Relaxed structures: P-3m1 MgBr2(0001) on R-3m YOF(0001)

1 cell of MgBr2(0001) on 1 of YOF(0001), with [2-1-10] along [1-210]; the film is strained by −1.0% and −1.0% in the plane and +1.0% along its normal. The learned potential PET-MAD placed the film on the substrate, for up to three pairs of terminations. DFT then relaxed up to 6 Å on each side of the interface, with the rest of the substrate held and the rest of the film rigid, and the same atoms of each slab alone.

The interface (6 Br, 6 F, 3 Mg, 6 O and 6 Y atoms), relaxed in r2SCAN+rVV10:
27
Lattice="3.786 0 0 -1.893 3.2788 0 0 0 50.4" pbc="T T F"
F 1.896 1.097 7.316
Y 0 2.186 8.378
O 0.002 0 8.949
O 0.001 2.186 10.634
Y 3.785 0.001 11.197
F 1.893 1.093 12.256
F 0 0 13.613
Y 1.893 1.093 14.659
O 0 2.186 15.215
O 1.893 1.093 16.932
Y 0 2.186 17.487
F 0 0 18.534
F 0 2.189 19.905
Y 0 0.004 20.954
O 1.893 1.097 21.518
O 0 0.004 23.206
Y 1.892 1.098 23.77
F 0 2.19 24.828
Br 1.881 1.1 27.4
Mg -0.012 2.194 28.903
Br 3.773 0.007 30.418
Br -0.029 2.198 33.716
Mg 3.757 0.013 35.229
Br 1.864 1.105 36.742
Br -0.032 2.194 40.049
Mg 3.752 0.009 41.56
Br 1.862 1.103 43.078

The strained slab of P-3m1 MgBr2(0001) alone (6 Br and 3 Mg atoms), relaxed in r2SCAN+rVV10:
9
Lattice="3.786 0 0 -1.893 3.2788 0 0 0 28.8" pbc="T T F"
Br 1.861 1.119 6.563
Mg -0.035 2.214 8.076
Br 3.756 0.025 9.587
Br -0.033 2.2 12.875
Mg 3.753 0.014 14.388
Br 1.86 1.107 15.901
Br -0.036 2.196 19.208
Mg 3.748 0.011 20.719
Br 1.858 1.104 22.237
